HgAl2Po4 (I-4)

The starting structure is a guess, made by putting other elements into another crystal's structure, with its cell estimated from like compounds, by learned potentials and a fit to DFT's volumes.

How was it computed?
The geometry is from HSE06 (VASP, 450 eV cutoff) under symmetry constraints. Values from r2SCAN (VASP) and the machine-learned potential PET-MAD-S 1.6+D3(BJ) follow a separate relaxation.

Computing times, on virtual CPUs of a shared Intel Xeon server
Method | k-points | One run
HSE06 (VASP) | 3×3×3 | 6.2 min on 8 CPUs
r2SCAN (VASP) | 6×6×6 | 4.6 min on 2 CPUs
HSE12s (VASP) | 3×3×3 | 3.2 min on 16 CPUs
PET-MAD-S 1.6+D3(BJ) | n/a | under 1 s on 1 CPU
One run is the wall time to compute the 7-atom cell from scratch, at fixed geometry with those k-points, plus any analysis of its bands, orbitals and charges, which differs between methods. Semilocal runs correct the energies, forces and stresses of HSE06 (VASP) for a coarse k-mesh, and a single run's time leaves them out.

Spin-orbit coupling is left out of the properties listed below, though the crystal holds Hg. Spin-orbit coupling splits the 6p bands of Po by 2 eV or more, so the gaps, masses and densities of states of a method without it are rough. The HSE06 k-mesh is coarse, which can put its gap about 0.05 eV off.

Where are the atoms?
The crystal is tetragonal (I-4). Its primitive cell in POSCAR format:
HgAl2Po4
1.0
-3.1911 -3.1911 6.1163
3.1911 3.1911 6.1163
-3.1911 3.1911 -6.1163
Al Hg Po
2 1 4
Direct
0.5 0.5 0
0.25 0.75 0.5
0 0 0
0.4174 0.8894 0.0274
0.1106 0.138 0.5279
0.862 0.39 0.9726
0.61 0.5826 0.4721

What does the calculation predict?
Band gap (eV): HSE06 gives 0.87, r2SCAN gives 0.62
Formation energy (eV/atom): HSE06 gives −0.324, r2SCAN gives −0.270, PET-MAD-S 1.6+D3(BJ) gives −0.203
Volume per atom (Å³): HSE06 gives 35.59, r2SCAN gives 35.81, PET-MAD-S 1.6+D3(BJ) gives 34.83
Bulk modulus (GPa): PET-MAD-S 1.6+D3(BJ) gives 29

In HSE06 the gap is direct; the valence edge is mainly Po p; the conduction edge is mainly Po s, Po p and Hg s. GAM in the program VASP disagrees on the formation energy, giving 0.124 eV/atom. PBEsol in the program VASP disagrees on the band gap, giving 0.22 eV.

What is known of its stability?
At 0 K, PET-MAD-S 1.6+D3(BJ) finds no imaginary vibration in a supercell of 56 atoms.